Relaxed structures: F-43m InAs(110) on F-43m CdSe(110)

1 cell of InAs(110) on 1 of CdSe(110), with [1-10] along [1-10]; the film is strained by +0.4% and +0.4% in the plane and −0.2% along its normal. The learned potential PET-MAD placed the film on the substrate, for up to three pairs of terminations. DFT then relaxed up to 6 Å on each side of the interface, with the rest of the substrate held and the rest of the film rigid, and the same atoms of each slab alone.

The interface (11 As, 11 Cd, 11 In and 11 Se atoms), relaxed in r2SCAN+rVV10:
44
Lattice="4.3211 0 0 0 6.1109 0 0 0 60.48" pbc="T T F"
Se 2.166 1.693 7.449
Cd 0.005 0.479 8.181
Cd 2.165 3.071 9.673
Se 0.004 4.598 9.843
Se 2.165 1.574 11.911
Cd 0.005 0.041 12
Cd 2.161 3.055 14.105
Se 0 4.583 14.105
Cd 0 0 16.266
Se 2.161 1.528 16.266
Cd 2.161 3.055 18.426
Se 0 4.583 18.426
Cd 0 0 20.587
Se 2.161 1.528 20.587
Cd 2.161 3.055 22.747
Se 0 4.583 22.747
Cd 0.001 0.006 24.892
Se 2.161 1.528 24.907
Se 4.318 4.59 27.048
Cd 2.158 3.071 27.052
Se 2.155 1.482 29.192
Cd 4.316 6.016 29.288
As 4.312 4.418 31.334
In 2.151 2.945 31.424
As 2.147 1.311 33.482
In 4.306 5.906 33.487
In 2.142 2.86 35.618
As 4.303 4.378 35.629
As 2.139 1.327 37.76
In 4.301 5.915 37.76
In 2.14 2.86 39.908
As 4.3 4.382 39.908
As 2.139 1.327 42.056
In 4.301 5.915 42.056
In 2.14 2.86 44.205
As 4.3 4.382 44.205
As 2.139 1.327 46.353
In 4.301 5.915 46.353
In 2.142 2.88 48.465
As 4.303 4.412 48.521
As 2.142 1.316 50.614
In 4.304 5.907 50.728
In 2.139 3.297 52.303
As 4.3 4.582 53.031

The strained slab of F-43m InAs(110) alone (11 As and 11 In atoms), relaxed in r2SCAN+rVV10:
22
Lattice="4.3211 0 0 0 6.1109 0 0 0 35.84" pbc="T T F"
As 4.306 4.577 6.944
In 2.143 3.293 7.674
In 4.31 5.907 9.246
As 2.149 1.314 9.365
In 2.143 2.881 11.513
As 4.304 4.412 11.455
As 2.139 1.327 13.624
In 4.301 5.915 13.624
In 2.14 2.86 15.772
As 4.3 4.382 15.772
As 2.139 1.327 17.921
In 4.301 5.915 17.921
In 2.14 2.86 20.069
As 4.3 4.382 20.069
As 2.139 1.327 22.217
In 4.301 5.915 22.217
In 2.142 2.88 24.33
As 4.303 4.412 24.385
As 2.142 1.316 26.479
In 4.304 5.907 26.592
In 2.139 3.297 28.167
As 4.3 4.582 28.895
